Relaxed structures: Fm-3m LiI(100) on P63/mmc BaAgSb(10-10)

5 cells of LiI(100) on 2 of BaAgSb(10-10), with [031] along [0001]; the film is strained by +2.6% and −2.5% in the plane and +0.2% along its normal. The learned potential PET-MAD placed the film on the substrate, for up to three pairs of terminations. DFT then relaxed up to 6 Å on each side of the interface, with the rest of the substrate held and the rest of the film rigid, and the same atoms of each slab alone.

The interface (24 Ag, 24 Ba, 35 I, 35 Li and 24 Sb atoms), relaxed in r2SCAN+rVV10:
142
Lattice="0 9.2083 0 -9.6881 0 0 0 0 60.48" pbc="T T F"
Ag -7.264 6.901 7.166
Ag -2.42 6.901 7.166
Sb -9.686 6.899 8.228
Sb -4.842 6.899 8.228
Ba -7.265 4.609 9.716
Ba -2.421 4.609 9.716
Ba -7.262 9.203 9.714
Ba -2.418 9.203 9.714
Sb -9.685 2.301 10.967
Sb -4.841 2.301 10.967
Ag -4.843 6.907 11.03
Ag 0.001 6.907 11.03
Sb -7.266 6.906 12.43
Sb -2.422 6.906 12.43
Ag -7.261 2.301 12.451
Ag -2.417 2.301 12.451
Ba -4.844 0 13.834
Ba 0 0 13.834
Ba -4.844 4.604 13.834
Ba 0 4.604 13.834
Sb -7.266 2.302 15.232
Sb -2.422 2.302 15.232
Ag -7.266 6.906 15.232
Ag -2.422 6.906 15.232
Ag -4.844 2.302 16.631
Ag 0 2.302 16.631
Sb -4.844 6.906 16.631
Sb 0 6.906 16.631
Ba -7.266 0 18.029
Ba -2.422 0 18.029
Ba -7.266 4.604 18.029
Ba -2.422 4.604 18.029
Sb -4.844 2.302 19.427
Sb 0 2.302 19.427
Ag -4.844 6.906 19.427
Ag 0 6.906 19.427
Ag -7.266 2.302 20.826
Ag -2.422 2.302 20.826
Sb -7.266 6.906 20.826
Sb -2.422 6.906 20.826
Ba -4.844 0 22.224
Ba 0 0 22.224
Ba -4.844 4.604 22.224
Ba 0 4.604 22.224
Sb -7.266 2.302 23.623
Sb -2.422 2.302 23.623
Ag -7.266 6.906 23.623
Ag -2.422 6.906 23.623
Ag -4.844 2.302 25.021
Ag 0 2.302 25.021
Sb -4.844 6.906 25.021
Sb 0 6.906 25.021
Ba -7.266 0 26.419
Ba -2.422 0 26.419
Ba -7.266 4.604 26.419
Ba -2.422 4.604 26.419
Sb -4.845 2.308 27.828
Sb -0.004 2.309 27.821
Ag -4.848 6.896 27.824
Ag -0.011 6.895 27.819
Ag -2.431 2.295 29.185
Ag -7.265 2.359 29.175
Sb -7.285 6.898 29.259
Sb -2.424 6.897 29.28
Ba -0.022 4.605 30.61
Ba -4.872 4.674 30.638
Ba -9.683 9.201 30.555
Ba -4.867 9.159 30.578
Sb -2.406 2.247 31.944
Sb -7.283 2.3 31.927
Ag -4.845 2.264 33.039
Ag 0 2.262 33.192
I -6.302 6.454 34.133
Li -7.326 3.789 34.398
Li -2.388 1.974 34.843
I -0.837 4.712 35.247
I -2.981 8.39 35.375
I -8.742 0.682 35.528
Li -5.978 9.092 35.539
Li -3.906 5.647 35.583
I -4.943 2.864 35.808
Li -0.381 7.452 35.789
Li -0.878 4.537 38.323
Li -8.841 1.003 38.449
Li -2.968 8.377 38.407
I -5.891 9.126 38.441
I -1.972 1.873 38.503
I -7.769 3.717 38.515
I -3.899 5.594 38.455
I -0.028 7.333 38.532
Li -4.877 2.764 38.661
Li -6.81 6.391 38.709
Li -5.853 0.008 41.493
I -8.759 0.928 41.493
Li -1.978 1.849 41.493
I -4.884 2.77 41.493
Li -7.79 3.691 41.493
I -1.009 4.612 41.493
Li -3.915 5.533 41.493
I -6.822 6.454 41.493
Li -0.04 7.374 41.493
I -2.946 8.295 41.493
I -5.853 0.008 44.485
Li -8.759 0.928 44.485
I -1.978 1.849 44.485
Li -4.884 2.77 44.485
I -7.79 3.691 44.485
Li -1.009 4.612 44.485
I -3.915 5.533 44.485
Li -6.822 6.454 44.485
I -0.04 7.374 44.485
Li -2.946 8.295 44.485
Li -5.853 0.008 47.478
I -8.759 0.928 47.478
Li -1.978 1.849 47.478
I -4.884 2.77 47.478
Li -7.79 3.691 47.478
I -1.009 4.612 47.478
Li -3.915 5.533 47.478
I -6.822 6.454 47.478
Li -0.04 7.374 47.478
I -2.946 8.295 47.478
I -5.849 0.008 50.397
I -1.974 1.85 50.397
I -7.787 3.692 50.397
I -3.911 5.533 50.397
I -0.036 7.375 50.397
Li -8.739 0.933 50.528
Li -4.864 2.775 50.528
Li -0.989 4.616 50.528
Li -6.802 6.458 50.528
Li -2.926 8.3 50.528
Li -5.846 0.009 53.191
Li -1.971 1.85 53.191
Li -7.784 3.692 53.191
Li -3.909 5.534 53.191
Li -0.033 7.375 53.191
I -8.753 0.926 53.459
I -4.877 2.768 53.459
I -1.002 4.609 53.459
I -6.815 6.451 53.459
I -2.94 8.293 53.459

The strained slab of Fm-3m LiI(100) alone (35 I and 35 Li atoms), relaxed in r2SCAN+rVV10:
70
Lattice="0 9.2083 0 -9.6881 0 0 0 0 32" pbc="T T F"
I -8.732 0.951 7.026
I -4.856 2.794 7.024
I -0.985 4.634 7.025
I -6.801 6.477 7.029
I -2.924 8.32 7.024
Li -5.843 0.027 7.301
Li -1.989 1.872 7.3
Li -7.787 3.721 7.3
Li -3.903 5.557 7.303
Li -0.017 7.4 7.298
Li -8.72 0.948 9.943
Li -4.837 2.788 9.943
Li -0.961 4.622 9.941
Li -2.906 8.303 9.947
Li -6.799 6.477 9.966
I -5.836 0.035 10.094
I -1.961 1.872 10.092
I -7.776 3.716 10.093
I -3.897 5.557 10.095
I -0.023 7.398 10.094
Li -5.838 0.033 13.011
I -8.744 0.953 13.011
Li -1.963 1.874 13.011
I -4.869 2.795 13.011
Li -7.776 3.716 13.011
I -0.994 4.637 13.011
Li -3.9 5.558 13.011
I -6.807 6.478 13.011
Li -0.025 7.399 13.011
I -2.932 8.32 13.011
I -5.838 0.033 16.003
Li -8.744 0.953 16.003
I -1.963 1.874 16.003
Li -4.869 2.795 16.003
I -7.776 3.716 16.003
Li -0.994 4.637 16.003
I -3.9 5.558 16.003
Li -6.807 6.478 16.003
I -0.025 7.399 16.003
Li -2.932 8.32 16.003
Li -5.838 0.033 18.995
I -8.744 0.953 18.995
Li -1.963 1.874 18.995
I -4.869 2.795 18.995
Li -7.776 3.716 18.995
I -0.994 4.637 18.995
Li -3.9 5.558 18.995
I -6.807 6.478 18.995
Li -0.025 7.399 18.995
I -2.932 8.32 18.995
I -5.834 0.033 21.914
I -1.959 1.875 21.914
I -7.772 3.716 21.914
I -3.897 5.558 21.914
I -0.021 7.4 21.914
Li -8.724 0.958 22.045
Li -4.849 2.8 22.045
Li -0.974 4.641 22.045
Li -6.787 6.483 22.045
Li -2.912 8.325 22.045
Li -5.831 0.034 24.708
Li -1.956 1.875 24.708
Li -7.769 3.717 24.708
Li -3.894 5.559 24.708
Li -0.018 7.4 24.708
I -8.738 0.951 24.976
I -4.863 2.792 24.976
I -0.987 4.634 24.976
I -6.8 6.476 24.976
I -2.925 8.317 24.976
